Relaxed structures: KIrS2

Films of KIrS2 with (11-20) faces were cut to different thicknesses. Each has the bulk's composition, and bare surfaces. Indices refer to the conventional cell of the ordered crystal (R-3m). The in-plane lattice was held at the bulk's, and all atoms relaxed.

KIrS2 (R-3m), relaxed in r2SCAN:
{"group": "R-3m", "cell": {"a": 3.707, "c": 20.122}, "sites": [["Ir", "3b", 0, 0, 0.5], ["K", "3a", 0, 0, 0], ["S", "6c", 0, 0, 0.2222]]}

KIrS2 (R-3m), relaxed in r2SCAN+D3(BJ):
{"group": "R-3m", "cell": {"a": 3.693, "c": 19.882}, "sites": [["Ir", "3b", 0, 0, 0.5], ["K", "3a", 0, 0, 0], ["S", "6c", 0, 0, 0.2229]]}

The (11-20) surface of KIrS2 (R-3m), 3.7 Å film, relaxed in r2SCAN:
8
Lattice="7.039 0.0401 0 -1.9882 6.1071 0 0 0 14.8506" pbc="T T F"
K -0.994 3.054 5.86
S 1.665 1.159 6.653
S 3.386 4.988 6.653
Ir 3.519 0.02 7.342
Ir 2.525 3.074 7.509
S 4.38 1.935 8.198
S 0.671 4.213 8.198
K 0 0 8.99

The (11-20) surface of KIrS2 (R-3m), 3.7 Å film, relaxed in PBEsol:
8
Lattice="6.9032 0.0003 0 -1.9844 6.0953 0 0 0 14.8506" pbc="T T F"
K -0.992 3.048 6.176
S 1.851 1.17 6.291
S 3.068 4.926 6.291
Ir 3.452 0 7.416
Ir 2.459 3.048 7.434
S 4.061 1.878 8.56
S 0.858 4.217 8.56
K 0 0 8.675

The (11-20) surface of KIrS2 (R-3m), 3.7 Å film, relaxed in r2SCAN+D3(BJ):
8
Lattice="6.9611 0.0238 0 -1.9803 6.0827 0 0 0 14.8506" pbc="T T F"
K -0.99 3.041 5.836
S 1.627 1.138 6.648
S 3.354 4.969 6.648
Ir 3.481 0.012 7.351
Ir 2.49 3.053 7.499
S 4.344 1.928 8.203
S 0.636 4.179 8.203
K 0 0 9.015

The (11-20) surface of KIrS2 (R-3m), 5.6 Å film, relaxed in r2SCAN:
12
Lattice="7.039 0.0401 0 -1.9882 6.1071 0 0 0 16.7011" pbc="T T F"
K -0.994 3.054 5.928
S 1.894 1.616 6.522
S 3.157 4.531 6.522
Ir 3.519 0.02 6.809
K 0 0 8.351
S 4.277 1.53 8.351
Ir 2.525 3.074 8.351
S 0.773 4.618 8.351
Ir 3.519 0.02 9.892
S 1.894 1.616 10.179
S 3.157 4.531 10.179
K -0.994 3.054 10.773

The (11-20) surface of KIrS2 (R-3m), 5.6 Å film, relaxed in PBEsol:
12
Lattice="6.9032 0.0003 0 -1.9844 6.0953 0 0 0 16.7011" pbc="T T F"
K -0.992 3.048 5.93
S 1.868 1.613 6.526
S 3.051 4.482 6.526
Ir 3.452 0 6.827
K 0 0 8.351
S 4.213 1.515 8.351
Ir 2.459 3.048 8.351
S 0.706 4.58 8.351
Ir 3.452 0 9.874
S 1.868 1.613 10.175
S 3.051 4.482 10.175
K -0.992 3.048 10.771

The (11-20) surface of KIrS2 (R-3m), 5.6 Å film, relaxed in r2SCAN+D3(BJ):
12
Lattice="6.9611 0.0238 0 -1.9803 6.0827 0 0 0 16.7011" pbc="T T F"
K -0.99 3.041 5.928
S 1.861 1.608 6.514
S 3.12 4.499 6.514
Ir 3.481 0.012 6.804
K 0 0 8.351
S 4.239 1.515 8.351
Ir 2.49 3.053 8.351
S 0.742 4.591 8.351
Ir 3.481 0.012 9.897
S 1.861 1.608 10.187
S 3.12 4.499 10.187
K -0.99 3.041 10.773

The (11-20) surface of KIrS2 (R-3m), 7.4 Å film, relaxed in r2SCAN:
16
Lattice="7.039 0.0401 0 -1.9882 6.1071 0 0 0 18.5517" pbc="T T F"
K -0.994 3.054 5.961
S 1.874 1.625 6.508
S 3.177 4.522 6.508
Ir 3.519 0.02 6.762
K 0 0 8.263
S 4.228 1.451 8.356
Ir 2.525 3.074 8.351
S 0.823 4.696 8.356
Ir 3.519 0.02 10.2
S 1.817 1.643 10.195
S 3.233 4.504 10.195
K -0.994 3.054 10.288
Ir 2.525 3.074 11.79
S 4.171 1.468 12.044
S 0.88 4.679 12.044
K 0 0 12.591

The (11-20) surface of KIrS2 (R-3m), 7.4 Å film, relaxed in PBEsol:
16
Lattice="6.9032 0.0003 0 -1.9844 6.0953 0 0 0 18.5517" pbc="T T F"
K -0.992 3.048 5.987
S 1.867 1.629 6.489
S 3.052 4.467 6.489
Ir 3.452 0 6.767
K 0 0 8.223
S 4.135 1.421 8.371
Ir 2.459 3.048 8.356
S 0.784 4.675 8.371
Ir 3.452 0 10.195
S 1.776 1.627 10.181
S 3.143 4.468 10.181
K -0.992 3.048 10.329
Ir 2.459 3.048 11.785
S 4.044 1.419 12.062
S 0.875 4.676 12.062
K 0 0 12.565

The (11-20) surface of KIrS2 (R-3m), 7.4 Å film, relaxed in r2SCAN+D3(BJ):
16
Lattice="6.9611 0.0238 0 -1.9803 6.0827 0 0 0 18.5517" pbc="T T F"
K -0.99 3.041 5.974
S 1.839 1.615 6.504
S 3.141 4.491 6.504
Ir 3.481 0.012 6.757
K 0 0 8.276
S 4.189 1.436 8.355
Ir 2.49 3.053 8.353
S 0.792 4.671 8.355
Ir 3.481 0.012 10.199
S 1.782 1.63 10.197
S 3.199 4.477 10.197
K -0.99 3.041 10.276
Ir 2.49 3.053 11.795
S 4.132 1.45 12.048
S 0.849 4.657 12.048
K 0 0 12.578

The (11-20) surface of KIrS2 (R-3m), 9.3 Å film, relaxed in r2SCAN:
20
Lattice="7.039 0.0401 0 -1.9882 6.1071 0 0 0 20.4022" pbc="T T F"
K -0.994 3.054 5.926
S 1.88 1.632 6.488
S 3.171 4.515 6.488
Ir 3.519 0.02 6.754
K 0 0 8.221
S 4.202 1.437 8.366
Ir 2.525 3.074 8.355
S 0.849 4.71 8.366
Ir 3.519 0.02 10.201
S 1.768 1.687 10.201
K -0.994 3.054 10.201
S 3.283 4.46 10.201
S 4.202 1.437 12.036
Ir 2.525 3.074 12.048
S 0.849 4.71 12.036
K 0 0 12.181
Ir 3.519 0.02 13.648
S 1.88 1.632 13.914
S 3.171 4.515 13.914
K -0.994 3.054 14.476

The (11-20) surface of KIrS2 (R-3m), 9.3 Å film, relaxed in PBEsol:
20
Lattice="6.9032 0.0003 0 -1.9844 6.0953 0 0 0 20.4022" pbc="T T F"
K -0.992 3.048 5.948
S 1.873 1.637 6.478
S 3.046 4.459 6.478
Ir 3.452 0 6.757
K 0 0 8.203
S 4.108 1.407 8.375
Ir 2.459 3.048 8.361
S 0.811 4.689 8.375
Ir 3.452 0 10.201
S 1.734 1.674 10.201
K -0.992 3.048 10.201
S 3.185 4.422 10.201
S 4.108 1.407 12.027
Ir 2.459 3.048 12.042
S 0.811 4.689 12.027
K 0 0 12.2
Ir 3.452 0 13.645
S 1.873 1.637 13.925
S 3.046 4.459 13.925
K -0.992 3.048 14.454

The (11-20) surface of KIrS2 (R-3m), 9.3 Å film, relaxed in r2SCAN+D3(BJ):
20
Lattice="6.9611 0.0238 0 -1.9803 6.0827 0 0 0 20.4022" pbc="T T F"
K -0.99 3.041 5.951
S 1.845 1.621 6.486
S 3.136 4.485 6.486
Ir 3.481 0.012 6.752
K 0 0 8.238
S 4.164 1.422 8.367
Ir 2.49 3.053 8.357
S 0.817 4.684 8.367
Ir 3.481 0.012 10.201
S 1.734 1.673 10.201
K -0.99 3.041 10.201
S 3.247 4.433 10.201
S 4.164 1.422 12.036
Ir 2.49 3.053 12.045
S 0.817 4.684 12.036
K 0 0 12.164
Ir 3.481 0.012 13.65
S 1.845 1.621 13.916
S 3.136 4.485 13.916
K -0.99 3.041 14.451
